Relaxed structures: Fm-3m Al(111) on Pm-3m PdCu3(111)

13 cells of Al(111) on 4 of PdCu3(111), with [13-4] along [10-1]; the film is strained by +2.2% and +2.2% in the plane and −1.6% along its normal. The learned potential PET-MAD placed the film on the substrate, for up to three pairs of terminations. DFT then relaxed up to 6 Å on each side of the interface, with the rest of the substrate held and the rest of the film rigid, and the same atoms of each slab alone.

The interface (Al78Cu72Pd24), relaxed in r2SCAN+rVV10:
174
Lattice="10.3669 0 0 -5.1834 8.978 0 0 0 38.4" pbc="T T F"
Cu -0.001 1.469 7.309
Pd 2.592 1.5 7.256
Cu 5.183 1.469 7.309
Pd 7.775 1.5 7.256
Cu -1.323 3.76 7.311
Cu 1.32 3.759 7.309
Cu 3.86 3.76 7.311
Cu 6.503 3.759 7.309
Cu -2.592 5.958 7.309
Pd 0 5.989 7.256
Cu 2.591 5.958 7.309
Pd 5.183 5.989 7.256
Cu -3.915 8.249 7.311
Cu -1.272 8.248 7.309
Cu 1.269 8.249 7.311
Cu 3.912 8.248 7.309
Cu 1.304 0.757 9.375
Cu 3.878 0.756 9.375
Cu 6.488 0.757 9.375
Cu 9.061 0.756 9.375
Pd 0 2.996 9.376
Cu 2.591 2.986 9.374
Pd 5.183 2.996 9.376
Cu 7.774 2.986 9.374
Cu -1.287 5.246 9.375
Cu 1.286 5.245 9.375
Cu 3.896 5.246 9.375
Cu 6.47 5.245 9.375
Pd -2.592 7.485 9.376
Cu -0.001 7.475 9.374
Pd 2.591 7.485 9.376
Cu 5.182 7.475 9.374
Pd 0.001 0.002 11.461
Cu 2.592 0 11.472
Pd 5.184 0.002 11.461
Cu 7.775 0 11.472
Cu -1.296 2.246 11.471
Cu 1.293 2.248 11.473
Cu 3.887 2.246 11.471
Cu 6.477 2.248 11.473
Pd -2.591 4.49 11.461
Cu 0 4.489 11.472
Pd 2.593 4.49 11.461
Cu 5.183 4.489 11.472
Cu -3.888 6.735 11.471
Cu -1.298 6.737 11.473
Cu 1.295 6.735 11.471
Cu 3.885 6.737 11.473
Cu 2.591 5.963 13.534
Cu 1.288 8.24 13.536
Cu 3.91 8.236 13.534
Cu 0.018 1.516 13.573
Pd 2.595 1.495 13.591
Cu 5.19 1.484 13.574
Pd 7.795 1.502 13.575
Cu 1.306 3.746 13.574
Cu 3.902 3.715 13.572
Cu 6.489 3.73 13.581
Cu -1.287 3.75 13.582
Cu -2.601 5.985 13.582
Pd -0.011 5.996 13.575
Pd 5.182 5.967 13.575
Cu -3.893 8.231 13.575
Cu -1.316 8.232 13.572
Cu 6.517 0.745 15.645
Cu 9.161 0.737 15.648
Cu 3.84 5.159 15.642
Cu 1.281 5.261 15.645
Pd 2.599 7.474 15.559
Cu 5.176 7.455 15.644
Cu -0.031 7.562 15.643
Cu 1.299 0.743 15.708
Cu 3.897 0.75 15.708
Pd 0.025 3.021 15.701
Cu 2.589 2.994 15.704
Pd 5.204 2.953 15.698
Cu 7.819 3.014 15.687
Cu 6.48 5.192 15.69
Cu -1.333 5.262 15.688
Pd -2.624 7.488 15.699
Cu 3.815 6.596 17.616
Cu 1.233 6.876 17.615
Cu 2.749 8.955 17.62
Cu 2.698 0.034 17.824
Cu 1.265 2.142 17.824
Cu -1.196 2.187 17.797
Cu 3.801 2.323 17.817
Cu 6.66 2.255 17.761
Cu 5.088 4.418 17.799
Cu -0.102 4.641 17.757
Cu 6.408 6.574 17.758
Cu -1.296 6.853 17.799
Pd 5.319 0.181 17.903
Pd 2.366 4.521 17.9
Pd 5.272 8.772 17.902
Pd -2.591 4.489 17.97
Al 5.298 2.111 19.831
Al 0.716 3.56 19.835
Al -3.438 7.834 19.836
Al 7.154 0.074 19.859
Al -0.293 1.01 19.925
Al 2.589 1.509 19.884
Al 8.047 2.867 19.899
Al 3.6 4.269 19.927
Al 6.223 5.08 19.894
Al -1.321 5.546 19.898
Al 1.546 6.19 19.86
Al 4.226 7.257 19.855
Al -0.721 8.23 19.928
Al 1.376 0.382 22.145
Al 4.16 1.028 22.143
Al 6.916 1.721 22.118
Al 2.207 3.123 22.138
Al 5.021 3.819 22.149
Al 0.223 5.158 22.122
Al 3.032 5.901 22.136
Al 5.779 6.627 22.12
Al 0.966 7.9 22.138
Al 3.733 8.688 22.136
Al -0.637 2.464 22.153
Al -2.597 4.498 22.154
Al -1.824 7.225 22.15
Al 5.748 0.599 24.391
Al 8.539 1.29 24.391
Al 0.963 1.981 24.391
Al 3.754 2.671 24.391
Al 6.545 3.362 24.391
Al -1.03 4.053 24.391
Al 1.761 4.743 24.391
Al 4.552 5.434 24.391
Al -3.024 6.124 24.391
Al -0.233 6.815 24.391
Al 2.558 7.506 24.391
Al 5.349 8.196 24.391
Al -2.227 8.887 24.391
Al 7.343 0.139 26.652
Al -0.233 0.83 26.652
Al 2.558 1.52 26.652
Al 5.349 2.211 26.652
Al 8.14 2.901 26.652
Al 0.564 3.592 26.652
Al 3.355 4.283 26.652
Al 6.147 4.973 26.652
Al -1.429 5.664 26.652
Al 1.362 6.354 26.652
Al 4.153 7.045 26.652
Al -3.423 7.736 26.652
Al -0.632 8.426 26.652
Al 1.365 0.366 28.908
Al 4.156 1.057 28.908
Al 6.947 1.747 28.908
Al -0.629 2.438 28.908
Al 2.162 3.128 28.908
Al 4.953 3.819 28.908
Al 7.744 4.51 28.908
Al 0.169 5.2 28.908
Al 2.96 5.891 28.908
Al 5.751 6.582 28.908
Al -1.825 7.272 28.908
Al 0.966 7.963 28.908
Al 3.757 8.653 28.908
Al 5.748 0.59 31.196
Al 8.539 1.281 31.196
Al 0.963 1.972 31.196
Al 3.754 2.662 31.196
Al 6.545 3.353 31.196
Al -1.03 4.043 31.196
Al 1.761 4.734 31.196
Al 4.552 5.425 31.196
Al -3.024 6.115 31.196
Al -0.233 6.806 31.196
Al 2.558 7.496 31.196
Al 5.349 8.187 31.196
Al -2.226 8.878 31.196

The strained slab of Fm-3m Al(111) alone (Al78), relaxed in r2SCAN+rVV10:
78
Lattice="10.3669 0 0 -5.1834 8.978 0 0 0 25.6" pbc="T T F"
Al 7.364 0.131 7.12
Al -0.212 0.822 7.12
Al 2.579 1.512 7.12
Al 5.37 2.203 7.12
Al 8.161 2.894 7.12
Al 0.585 3.584 7.12
Al 3.376 4.275 7.12
Al 6.167 4.965 7.12
Al -1.408 5.656 7.12
Al 1.383 6.346 7.12
Al 4.174 7.037 7.12
Al -3.402 7.728 7.12
Al -0.611 8.418 7.12
Al 1.384 0.356 9.426
Al 4.175 1.046 9.426
Al 6.966 1.737 9.426
Al -0.609 2.428 9.426
Al 2.182 3.118 9.426
Al 4.973 3.809 9.426
Al 7.764 4.499 9.426
Al 0.188 5.19 9.426
Al 2.979 5.88 9.426
Al 5.77 6.571 9.426
Al -1.806 7.262 9.426
Al 0.986 7.952 9.426
Al 3.777 8.643 9.426
Al 5.771 0.594 11.67
Al 8.562 1.285 11.67
Al 0.986 1.975 11.67
Al 3.777 2.666 11.67
Al 6.569 3.357 11.67
Al -1.007 4.047 11.67
Al 1.784 4.738 11.67
Al 4.575 5.428 11.67
Al -3.001 6.119 11.67
Al -0.21 6.809 11.67
Al 2.581 7.5 11.67
Al 5.372 8.191 11.67
Al -2.203 8.881 11.67
Al 7.366 0.134 13.93
Al -0.21 0.824 13.93
Al 2.581 1.515 13.93
Al 5.372 2.205 13.93
Al 8.164 2.896 13.93
Al 0.588 3.587 13.93
Al 3.379 4.277 13.93
Al 6.17 4.968 13.93
Al -1.406 5.659 13.93
Al 1.385 6.349 13.93
Al 4.176 7.04 13.93
Al -3.4 7.73 13.93
Al -0.608 8.421 13.93
Al 1.388 0.361 16.187
Al 4.179 1.051 16.187
Al 6.97 1.742 16.187
Al -0.606 2.432 16.187
Al 2.185 3.123 16.187
Al 4.976 3.814 16.187
Al -2.599 4.504 16.187
Al 0.192 5.195 16.187
Al 2.983 5.886 16.187
Al 5.774 6.576 16.187
Al -1.802 7.267 16.187
Al 0.989 7.957 16.187
Al 3.78 8.648 16.187
Al 5.771 0.585 18.475
Al 8.562 1.276 18.475
Al 0.987 1.966 18.475
Al 3.778 2.657 18.475
Al 6.569 3.347 18.475
Al -1.007 4.038 18.475
Al 1.784 4.729 18.475
Al 4.575 5.419 18.475
Al -3.001 6.11 18.475
Al -0.21 6.8 18.475
Al 2.581 7.491 18.475
Al 5.372 8.182 18.475
Al -2.203 8.872 18.475
